Relaxed structures: AgHS

In AgHS, one S atom in 8 was replaced by P, Cl or Se. All runs used one cell of 24 atoms, in which the atoms and the lattice relaxed.

AgHS (Ama2), relaxed in r2SCAN+D3(BJ)-ATM:
{"group": "Ama2", "cell": {"a": 6.03, "b": 6.267, "c": 5.492}, "sites": [["Ag", "4a", 0, 0, 0.9762], ["H", "4b", 0.25, 0.0809, 0.4954], ["S", "4b", 0.25, 0.2155, 0.3043]]}

P substituting for S in AgHS (Ama2), 1 in 8, relaxed in r2SCAN:
24
Lattice="-6.1174 0.0645 -5.7615 6.1174 0.0645 -5.7615 0 -5.96 -5.6867" pbc="T T T"
H 1.529 -5.617 -14.256
S -1.474 -4.208 -12.632
H 1.529 -2.289 -11.802
H -1.357 -3.246 -11.7
Ag -6.047 -5.648 -11.272
Ag -3.129 -5.648 -11.272
S 1.529 -4.616 -9.768
S -1.505 -1.228 -9.746
P -4.588 -4.71 -9.526
H 1.529 -5.548 -8.801
Ag -3.108 -2.948 -8.762
H -1.549 -0.32 -8.756
Ag -0.014 -2.95 -8.622
Ag 3.073 -2.95 -8.622
S -4.588 -1.408 -6.998
S -1.585 -4.272 -6.871
S 1.529 -1.743 -6.788
H -1.702 -3.311 -5.939
H 1.529 -2.671 -5.811
Ag -0.05 -0.015 -5.819
Ag 3.109 -0.015 -5.819
S -1.554 -1.292 -3.985
Ag 0.05 -3.013 -3
H -1.51 -0.384 -2.995

P substituting for S in AgHS (Ama2), 1 in 8, relaxed in PBEsol:
24
Lattice="-5.9323 0.0659 -5.5959 5.9323 0.0659 -5.5959 0 -5.961 -5.5218" pbc="T T T"
H 1.483 -5.594 -13.804
S -1.408 -4.188 -12.287
H 1.483 -2.275 -11.44
H -1.304 -3.252 -11.305
Ag -3.01 -5.678 -10.995
S 1.483 -4.644 -9.478
S -1.445 -1.209 -9.477
P -4.449 -4.708 -9.281
H 1.483 -5.556 -8.468
Ag -2.999 -2.942 -8.542
Ag -0.011 -2.951 -8.413
Ag 2.977 -2.951 -8.413
H -1.471 -0.323 -8.444
S -4.449 -1.407 -6.834
S -1.558 -4.254 -6.691
S 1.483 -1.747 -6.602
H -1.662 -3.318 -5.709
Ag -0.045 -0.011 -5.686
Ag 3.011 -0.011 -5.686
H 1.483 -2.661 -5.585
Ag 0.044 -5.744 -5.399
S -1.522 -1.275 -3.881
Ag 0.033 -3.008 -2.946
H -1.495 -0.389 -2.848

P substituting for S in AgHS (Ama2), 1 in 8, relaxed in r2SCAN+D3(BJ)-ATM:
24
Lattice="-6.1081 0.0649 -5.6729 6.1081 0.0649 -5.6729 0 -5.9079 -5.5983" pbc="T T T"
H 1.527 -5.581 -14.005
S -1.46 -4.147 -12.439
H 1.527 -2.275 -11.603
H -1.333 -3.193 -11.501
Ag -3.121 -5.586 -11.118
S 1.527 -4.602 -9.624
S -1.494 -1.197 -9.59
P -4.581 -4.68 -9.369
H 1.527 -5.528 -8.651
Ag -3.101 -2.914 -8.652
H -1.536 -0.297 -8.593
Ag -0.009 -2.93 -8.518
Ag 3.063 -2.93 -8.518
S -4.581 -1.4 -6.893
S -1.594 -4.212 -6.766
S 1.527 -1.757 -6.672
H -1.721 -3.258 -5.828
Ag -0.058 -0.029 -5.759
Ag 3.112 -0.029 -5.759
H 1.527 -2.681 -5.69
Ag 0.067 -5.651 -5.445
S -1.56 -1.262 -3.917
Ag 0.047 -2.979 -2.979
H -1.519 -0.362 -2.92

Cl substituting for S in AgHS (Ama2), 1 in 8, relaxed in r2SCAN:
24
Lattice="-6.0723 -0.3508 -6.6707 6.0723 -0.3508 -6.6707 0 -6.1946 -7.0585" pbc="T T T"
H -0.964 -6.492 -17.664
H 1.518 -4.419 -14.495
S -2.172 -5.32 -14.426
H -2.866 -5.093 -13.297
S 1.518 -4.522 -12.005
Ag -0.177 -2.828 -11.746
Ag 3.214 -2.828 -11.746
Cl -4.554 -5.202 -11.29
H -2.072 -6.141 -10.993
H 1.518 -5.021 -10.752
S -1.784 -1.366 -10.614
H -4.554 -4.264 -10.236
S -4.554 -3.134 -8.791
Ag -0.666 -2.708 -8.79
Ag 3.702 -2.708 -8.79
Ag -3.079 -1.372 -7.894
S -0.864 -4.969 -7.755
S 1.518 -1.892 -7.439
H 1.518 -2.979 -6.65
H -0.17 -4.742 -6.627
Ag -0.615 -0.971 -6.455
Ag 3.651 -0.971 -6.455
S -1.252 -1.016 -3.943
Ag 0.043 -1.022 -1.223

Cl substituting for S in AgHS (Ama2), 1 in 8, relaxed in PBEsol:
24
Lattice="-5.8505 -0.4449 -6.4778 5.8505 -0.4449 -6.4778 0 -6.34 -6.934" pbc="T T T"
H -0.62 -6.806 -17.235
H 1.463 -4.679 -14.162
S -2.179 -5.58 -14.101
H -2.961 -5.442 -12.99
S 1.463 -4.798 -11.824
Ag -0.08 -3.015 -11.482
Ag 3.005 -3.015 -11.482
Cl -4.388 -5.268 -11.118
H -2.305 -6.361 -10.757
H 1.463 -5.35 -10.576
S -1.528 -1.493 -10.291
H -4.388 -4.184 -9.879
S -4.388 -3.258 -8.635
Ag -0.499 -2.876 -8.519
Ag 3.425 -2.876 -8.519
Ag -2.925 -1.48 -7.821
S -0.746 -5.135 -7.623
S 1.463 -2.012 -7.043
H 0.036 -4.997 -6.513
H 1.463 -3.071 -6.175
Ag -0.628 -0.999 -6.237
Ag 3.553 -0.999 -6.237
S -1.397 -1.048 -3.813
Ag -0.001 -1.035 -1.343

Cl substituting for S in AgHS (Ama2), 1 in 8, relaxed in r2SCAN+D3(BJ)-ATM:
24
Lattice="-6.0418 -0.2522 -6.64 6.0418 -0.2522 -6.64 0 -5.8813 -6.9509" pbc="T T T"
H -1.072 -5.932 -17.449
H 1.51 -4.264 -14.41
S -2.182 -4.902 -14.273
H -2.883 -4.656 -13.153
S 1.51 -4.236 -11.899
Ag -0.2 -2.547 -11.689
Ag 3.221 -2.547 -11.689
Cl -4.531 -5.016 -11.265
H -1.949 -5.68 -10.809
H 1.51 -4.743 -10.648
S -1.856 -1.145 -10.523
H -4.531 -4.109 -10.139
Ag -0.632 -2.464 -8.782
Ag 3.653 -2.464 -8.782
S -4.531 -3.065 -8.725
Ag -5.984 -1.276 -7.82
Ag -3.079 -1.276 -7.82
S -0.839 -4.65 -7.633
S 1.51 -1.686 -7.418
H 1.51 -2.791 -6.656
H -0.138 -4.404 -6.512
Ag -0.598 -0.789 -6.39
Ag 3.619 -0.789 -6.39
S -1.165 -0.893 -3.883

Cl substituting for S in AgHS (Ama2), 1 in 8, relaxed in HSE06:
24
Lattice="-6.2016 -0.4 -6.8092 6.2016 -0.4 -6.8092 0 -6.4928 -7.235" pbc="T T T"
H -0.724 -7.108 -18.12
H 1.55 -4.208 -14.825
S -2.083 -5.619 -14.695
H -2.848 -5.459 -13.605
S 1.55 -4.865 -12.435
Ag -0.12 -3.197 -11.989
Ag 3.221 -3.197 -11.989
Cl -4.651 -5.254 -11.403
H -2.377 -6.708 -11.311
H 1.55 -5.443 -11.22
S -1.592 -1.643 -10.874
H -4.651 -4.26 -10.483
S -4.651 -2.912 -9.013
Ag -0.664 -2.902 -8.837
Ag 3.764 -2.902 -8.837
Ag -3.047 -1.259 -8.204
S -1.018 -5.219 -7.885
S 1.55 -2.052 -7.492
H -0.252 -5.059 -6.796
H 1.55 -3.12 -6.68
Ag -0.611 -1.071 -6.53
Ag 3.712 -1.071 -6.53
S -1.509 -1.243 -4.065
Ag -0.053 -0.859 -1.395

Se substituting for S in AgHS (Ama2), 1 in 8, relaxed in r2SCAN:
24
Lattice="-6.0424 -0.0307 -5.6936 6.0424 -0.0307 -5.6936 0 -6.3468 -5.7286" pbc="T T T"
H 1.511 -5.947 -14.276
S -1.5 -4.607 -12.521
Ag 0.017 -6.374 -11.475
Ag 3.004 -6.374 -11.475
H -1.564 -3.768 -11.47
H 1.511 -2.72 -11.474
Se -4.532 -4.982 -9.716
S 1.511 -4.969 -9.672
S -1.486 -1.429 -9.676
H -1.443 -0.524 -8.681
H 1.511 -5.845 -8.65
Ag 0.013 -3.198 -8.611
Ag 3.009 -3.198 -8.611
Ag -3.001 -3.148 -8.595
S -1.522 -4.576 -6.827
S -4.532 -1.829 -6.815
S 1.511 -1.801 -6.808
Ag -2.991 -0.078 -5.868
H -1.457 -3.737 -5.777
H 1.511 -2.671 -5.781
S -1.535 -1.398 -3.982
H -1.578 -0.494 -2.987
Ag -0.02 -3.117 -2.901
Ag -0.03 -0.047 -0.174

Se substituting for S in AgHS (Ama2), 1 in 8, relaxed in PBEsol (doubtful: it relaxed to a cell whose proportions differ from the given one's by over 8%):
24
Lattice="-5.8893 -0.0317 -5.3337 5.8893 -0.0317 -5.3337 0 -6.4622 -5.367" pbc="T T T"
H 1.472 -5.956 -13.191
S -1.481 -4.694 -11.756
Ag 0.013 -6.487 -10.852
Ag 2.932 -6.487 -10.852
H -1.551 -3.928 -10.626
H 1.472 -2.684 -10.636
Se -4.417 -5.093 -9.101
S 1.472 -5.054 -9.104
S -1.447 -1.451 -9.096
Ag 0.013 -3.253 -8.164
Ag 2.931 -3.253 -8.164
Ag -2.917 -3.213 -8.149
H 1.472 -5.859 -7.999
H -1.414 -0.618 -8.014
S -1.464 -4.662 -6.422
S -4.417 -1.868 -6.421
S 1.472 -1.834 -6.403
Ag -2.928 -0.079 -5.589
H -1.394 -3.896 -5.293
H 1.472 -2.634 -5.295
S -1.498 -1.419 -3.763
Ag -0.027 -3.181 -2.815
H -1.53 -0.587 -2.68
Ag -0.016 -0.048 -0.256

Se substituting for S in AgHS (Ama2), 1 in 8, relaxed in r2SCAN+D3(BJ)-ATM:
24
Lattice="-6.0305 -0.0263 -5.5178 6.0305 -0.0263 -5.5178 0 -6.357 -5.5467" pbc="T T T"
H 1.508 -5.926 -13.76
S -1.496 -4.591 -12.133
Ag 0.015 -6.382 -11.166
Ag 3 -6.382 -11.166
H -1.566 -3.785 -11.055
H 1.508 -2.694 -11.063
Se -4.523 -5.007 -9.412
S 1.508 -4.994 -9.375
S -1.477 -1.407 -9.381
Ag 0.013 -3.2 -8.393
Ag 3.002 -3.2 -8.393
Ag -2.991 -3.148 -8.383
H -1.437 -0.532 -8.358
H 1.508 -5.838 -8.324
S -1.519 -4.565 -6.615
S -4.523 -1.843 -6.61
S 1.508 -1.822 -6.595
Ag -2.986 -0.071 -5.747
H -1.449 -3.759 -5.538
H 1.508 -2.66 -5.54
S -1.539 -1.38 -3.864
Ag -0.024 -3.122 -2.866
H -1.578 -0.506 -2.841
Ag -0.03 -0.045 -0.229

Se substituting for S in AgHS (Ama2), 1 in 8, relaxed in HSE06 (doubtful: it relaxed to a cell whose proportions differ from the given one's by over 8%):
24
Lattice="-6.2465 -0.0283 -5.9867 6.2465 -0.0283 -5.9867 0 -6.0875 -6.0222" pbc="T T T"
H 1.562 -5.802 -15.151
Ag -0.028 -3.052 -14.895
S -1.562 -4.447 -13.162
H -1.608 -3.523 -12.191
H 1.562 -2.704 -12.203
Ag 0.016 -6.108 -11.955
Ag 3.107 -6.108 -11.955
Ag -0.023 -0.108 -11.996
Se -4.685 -4.74 -10.202
S 1.562 -4.731 -10.171
S -1.55 -1.395 -10.164
H 1.562 -5.684 -9.227
H -1.505 -0.42 -9.244
Ag 0.012 -3.061 -8.945
Ag 3.111 -3.061 -8.945
Ag -3.095 -3.023 -8.909
S -1.561 -4.419 -7.176
S -4.685 -1.726 -7.163
S 1.562 -1.69 -7.161
H -1.515 -3.495 -6.205
H 1.562 -2.642 -6.216
Ag -3.1 -0.08 -6.009
S -1.573 -1.367 -4.177
H -1.618 -0.392 -3.257
